Relaxed structures: Fm-3m HgF2(110) on Cmc21 BaZnF4(110)

2 cells of HgF2(110) on 1 of BaZnF4(110), with [001] along [001]; the film is strained by +4.1% and −4.7% in the plane and +1.1% along its normal. The learned potential PET-MAD placed the film on the substrate, for up to three pairs of terminations. DFT then relaxed up to 6 Å on each side of the interface, with the rest of the substrate held and the rest of the film rigid, and the same atoms of each slab alone.

The interface (10 Ba, 88 F, 24 Hg and 10 Zn atoms), relaxed in r2SCAN+rVV10:
132
Lattice="5.7647 0 0 0 7.4665 0 0 0 57.6" pbc="T T F"
F 2.773 2.723 6.976
Zn 2.816 1.023 7.696
F 4.244 7.26 7.806
F 1.517 7.115 7.855
Ba 2.987 4.802 8.561
F 5.356 3.62 9.068
F 2.653 1.682 9.592
Ba 5.761 0.742 9.78
F 1.37 5.626 10.44
F 4.383 6.074 10.417
Zn 5.554 4.506 10.864
F 3.632 3.753 11.185
F 0.818 2.929 11.435
Zn 2.676 2.103 11.658
F 4.244 0.969 11.93
F 1.477 0.549 12.03
Ba 2.863 5.901 12.673
F 5.519 4.965 12.972
F 2.636 2.837 13.598
Ba 5.754 1.911 13.87
F 4.358 7.247 14.497
F 1.354 6.859 14.611
Zn 5.557 5.725 14.944
F 3.696 4.879 15.193
F 0.813 4.112 15.419
Zn 2.674 3.266 15.667
F 4.236 2.132 16.001
F 1.475 1.744 16.115
Ba 2.872 7.08 16.742
F 5.519 6.153 17.014
F 2.636 4.026 17.64
Ba 5.754 3.099 17.912
F 4.358 0.969 18.538
F 1.354 0.581 18.653
Zn 5.557 6.913 18.986
F 3.696 6.067 19.235
F 0.813 5.3 19.46
Zn 2.674 4.454 19.709
F 4.236 3.32 20.043
F 1.475 2.932 20.157
Ba 2.872 0.802 20.783
F 5.519 7.342 21.056
F 2.636 5.214 21.681
Ba 5.745 4.294 21.979
F 1.362 1.784 22.639
F 4.339 2.147 22.618
Zn 5.572 0.649 22.998
F 3.739 7.25 23.372
F 0.806 6.505 23.486
Zn 2.663 5.616 23.801
F 4.258 4.531 24.137
F 1.423 4.096 24.232
Ba 2.798 1.973 24.818
F 0.109 1.276 25.022
F 2.474 6.211 25.699
Ba 5.752 5.645 26.062
F 4.31 3.324 26.636
F 4.125 0.44 26.727
Zn 5.579 1.819 26.968
F 1.345 3.089 27.009
F 0.99 0.452 27.72
Hg 2.999 3.661 28.545
F 4.484 5.502 28.465
Hg 2.971 7.282 28.546
F 1.54 5.405 28.588
F 4.477 1.875 28.805
F 1.528 3.351 30.388
Hg 0.087 5.469 30.406
F 1.528 7.435 30.494
F 4.343 3.743 30.639
F 4.333 7.284 30.554
Hg 5.718 1.709 30.692
F 1.336 5.425 32.396
F 4.259 1.729 32.544
Hg 2.853 3.626 32.508
Hg 2.833 7.309 32.515
F 1.402 1.738 32.572
F 4.246 5.499 32.59
Hg 5.71 1.736 34.497
F 1.387 3.603 34.497
F 4.269 3.603 34.497
Hg 5.71 5.469 34.497
F 1.387 7.336 34.497
F 4.269 7.336 34.497
F 1.387 1.736 36.478
F 4.269 1.736 36.478
Hg 2.828 3.603 36.478
F 1.387 5.469 36.478
F 4.269 5.469 36.478
Hg 2.828 7.336 36.478
Hg 5.71 1.736 38.459
F 1.387 3.603 38.459
F 4.269 3.603 38.459
Hg 5.71 5.469 38.459
F 1.387 7.336 38.459
F 4.269 7.336 38.459
F 1.387 1.736 40.441
F 4.269 1.736 40.441
Hg 2.828 3.603 40.441
F 1.387 5.469 40.441
F 4.269 5.469 40.441
Hg 2.828 7.336 40.441
Hg 5.71 1.736 42.422
F 1.387 3.603 42.422
F 4.269 3.603 42.422
Hg 5.71 5.469 42.422
F 1.387 7.336 42.422
F 4.269 7.336 42.422
F 1.387 1.736 44.403
F 4.269 1.736 44.403
Hg 2.828 3.603 44.403
F 1.387 5.469 44.403
F 4.269 5.469 44.403
Hg 2.828 7.336 44.403
Hg 5.713 1.727 46.384
F 1.37 3.535 46.393
F 4.284 3.663 46.393
Hg 5.713 5.46 46.384
F 1.37 7.269 46.393
F 4.284 7.397 46.393
F 1.442 1.581 48.391
F 4.222 1.883 48.392
F 1.442 5.314 48.391
F 4.222 5.617 48.392
Hg 2.831 3.598 48.477
Hg 2.831 7.331 48.477
Hg 5.713 1.732 50.394
Hg 5.713 5.465 50.394
F 4.349 0.175 50.533
F 1.304 3.296 50.526
F 4.349 3.908 50.533
F 1.304 7.029 50.526

The strained slab of Fm-3m HgF2(110) alone (48 F and 24 Hg atoms), relaxed in r2SCAN+rVV10:
72
Lattice="5.7647 0 0 0 7.4665 0 0 0 35.84" pbc="T T F"
F 1.466 1.421 6.881
F 4.19 2.049 6.887
F 1.471 5.159 6.883
F 4.194 5.79 6.887
Hg 2.831 3.607 7.027
Hg 2.83 7.341 7.025
Hg 5.711 1.739 8.924
Hg 5.714 5.468 8.928
F 4.308 0.032 8.993
F 1.354 3.441 8.99
F 4.306 3.765 8.997
F 1.356 7.177 8.991
F 1.392 1.662 10.976
F 4.271 1.807 10.974
Hg 2.83 3.606 11
F 1.4 5.408 10.978
F 4.265 5.541 10.972
Hg 2.837 7.339 11
Hg 5.711 1.738 12.965
F 1.387 3.604 12.965
F 4.269 3.604 12.965
Hg 5.711 5.471 12.965
F 1.387 7.338 12.965
F 4.269 7.338 12.965
F 1.387 1.738 14.947
F 4.269 1.738 14.947
Hg 2.828 3.604 14.947
F 1.387 5.471 14.947
F 4.269 5.471 14.947
Hg 2.828 7.338 14.947
Hg 5.711 1.738 16.927
F 1.387 3.604 16.927
F 4.269 3.604 16.927
Hg 5.711 5.471 16.927
F 1.387 7.338 16.927
F 4.269 7.338 16.927
F 1.387 1.738 18.909
F 4.269 1.738 18.909
Hg 2.828 3.604 18.909
F 1.387 5.471 18.909
F 4.269 5.471 18.909
Hg 2.828 7.338 18.909
Hg 5.711 1.738 20.89
F 1.387 3.604 20.89
F 4.269 3.604 20.89
Hg 5.711 5.471 20.89
F 1.387 7.338 20.89
F 4.269 7.338 20.89
F 1.387 1.738 22.871
F 4.269 1.738 22.871
Hg 2.828 3.604 22.871
F 1.387 5.471 22.871
F 4.269 5.471 22.871
Hg 2.828 7.338 22.871
Hg 5.713 1.729 24.852
F 1.37 3.537 24.861
F 4.284 3.665 24.861
Hg 5.713 5.462 24.852
F 1.37 7.27 24.861
F 4.284 7.399 24.861
F 1.442 1.583 26.859
F 4.222 1.885 26.86
Hg 2.831 3.6 26.946
F 1.442 5.316 26.859
F 4.222 5.619 26.86
Hg 2.831 7.333 26.946
Hg 5.713 1.734 28.862
Hg 5.713 5.467 28.862
F 4.349 0.177 29.002
F 1.304 3.298 28.994
F 4.349 3.91 29.002
F 1.304 7.031 28.994

The interface (10 Ba, 88 F, 24 Hg and 10 Zn atoms), relaxed in r2SCAN+rVV10:
132
Lattice="5.7647 0 0 0 7.4665 0 0 0 57.6" pbc="T T F"
F 2.634 0.116 7.279
Ba 0.085 6.824 7.531
F 4.396 4.8 7.943
F 1.274 4.52 8.053
Zn 5.57 3.393 8.597
F 0.803 1.719 8.724
F 3.878 2.395 8.828
Zn 2.718 0.856 9.106
F 4.282 7.144 9.544
F 1.469 6.858 9.716
Ba 2.869 4.675 10.176
F 5.593 3.765 10.569
F 2.584 1.666 11.128
Ba 5.748 0.733 11.446
F 4.364 6.037 12.055
F 1.377 5.623 12.171
Zn 5.557 4.536 12.517
F 3.696 3.69 12.766
F 0.813 2.923 12.992
Zn 2.674 2.077 13.24
F 4.236 0.943 13.574
F 1.475 0.555 13.688
Ba 2.872 5.891 14.315
F 5.519 4.965 14.587
F 2.636 2.837 15.213
Ba 5.754 1.911 15.485
F 4.358 7.247 16.111
F 1.354 6.859 16.226
Zn 5.557 5.725 16.559
F 3.696 4.879 16.808
F 0.813 4.112 17.033
Zn 2.674 3.266 17.282
F 4.236 2.132 17.616
F 1.475 1.744 17.73
Ba 2.872 7.08 18.356
F 5.519 6.153 18.629
F 2.636 4.026 19.254
Ba 5.754 3.099 19.527
F 4.358 0.969 20.153
F 1.354 0.581 20.267
Zn 5.557 6.913 20.601
F 3.696 6.067 20.849
F 0.813 5.3 21.075
Zn 2.674 4.454 21.324
F 1.473 2.941 21.739
F 4.275 3.368 21.655
Ba 2.856 0.794 22.372
F 5.502 7.36 22.643
F 2.697 5.084 23.333
Ba 5.747 4.397 23.617
F 4.369 2.178 24.108
F 1.359 1.954 24.201
Zn 5.628 0.679 24.527
F 1.051 6.634 24.906
F 3.824 7.226 24.997
Zn 2.665 5.835 25.779
F 4.137 4.527 26.071
F 1.404 4.304 26.153
Ba 2.906 2.05 26.254
F 5.694 1.439 26.404
F 2.203 6.973 27.445
Hg 0.015 4.325 27.986
F 4.788 6.263 28.233
Hg 0.306 0.627 28.446
F 4.317 2.529 28.41
F 1.47 2.657 28.447
F 1.758 4.764 30.022
Hg 3.258 6.341 30.156
F 1.725 0.672 30.268
F 4.598 0.671 30.299
Hg 3.112 2.693 30.292
F 4.705 4.442 30.253
F 1.775 2.684 32.129
Hg 0.3 0.728 32.25
F 4.659 2.592 32.238
Hg 0.301 4.519 32.179
F 4.582 6.332 32.24
F 1.712 6.348 32.261
F 1.752 0.752 34.193
F 4.635 0.752 34.193
Hg 3.194 2.618 34.193
F 1.752 4.485 34.193
F 4.635 4.485 34.193
Hg 3.194 6.351 34.193
Hg 0.311 0.752 36.174
F 1.752 2.618 36.174
F 4.635 2.618 36.174
Hg 0.311 4.485 36.174
F 1.752 6.351 36.174
F 4.635 6.351 36.174
F 1.752 0.752 38.155
F 4.635 0.752 38.155
Hg 3.194 2.618 38.155
F 1.752 4.485 38.155
F 4.635 4.485 38.155
Hg 3.194 6.351 38.155
Hg 0.311 0.752 40.136
F 1.752 2.618 40.136
F 4.635 2.618 40.136
Hg 0.311 4.485 40.136
F 1.752 6.351 40.136
F 4.635 6.351 40.136
F 1.752 0.752 42.117
F 4.635 0.752 42.117
Hg 3.194 2.618 42.117
F 1.752 4.485 42.117
F 4.635 4.485 42.117
Hg 3.194 6.351 42.117
Hg 0.311 0.752 44.099
F 1.752 2.618 44.099
F 4.635 2.618 44.099
Hg 0.311 4.485 44.099
F 1.752 6.351 44.099
F 4.635 6.351 44.099
F 4.618 0.684 46.088
F 1.768 0.812 46.089
Hg 3.196 2.609 46.08
F 4.618 4.417 46.088
F 1.768 4.546 46.089
Hg 3.196 6.343 46.08
F 4.69 2.463 48.087
F 1.705 2.766 48.088
F 4.69 6.196 48.087
F 1.705 6.499 48.088
Hg 0.314 0.747 48.173
Hg 0.314 4.48 48.173
Hg 3.197 2.614 50.089
Hg 3.197 6.347 50.089
F 4.552 0.445 50.222
F 1.832 1.057 50.229
F 4.552 4.178 50.222
F 1.832 4.79 50.229
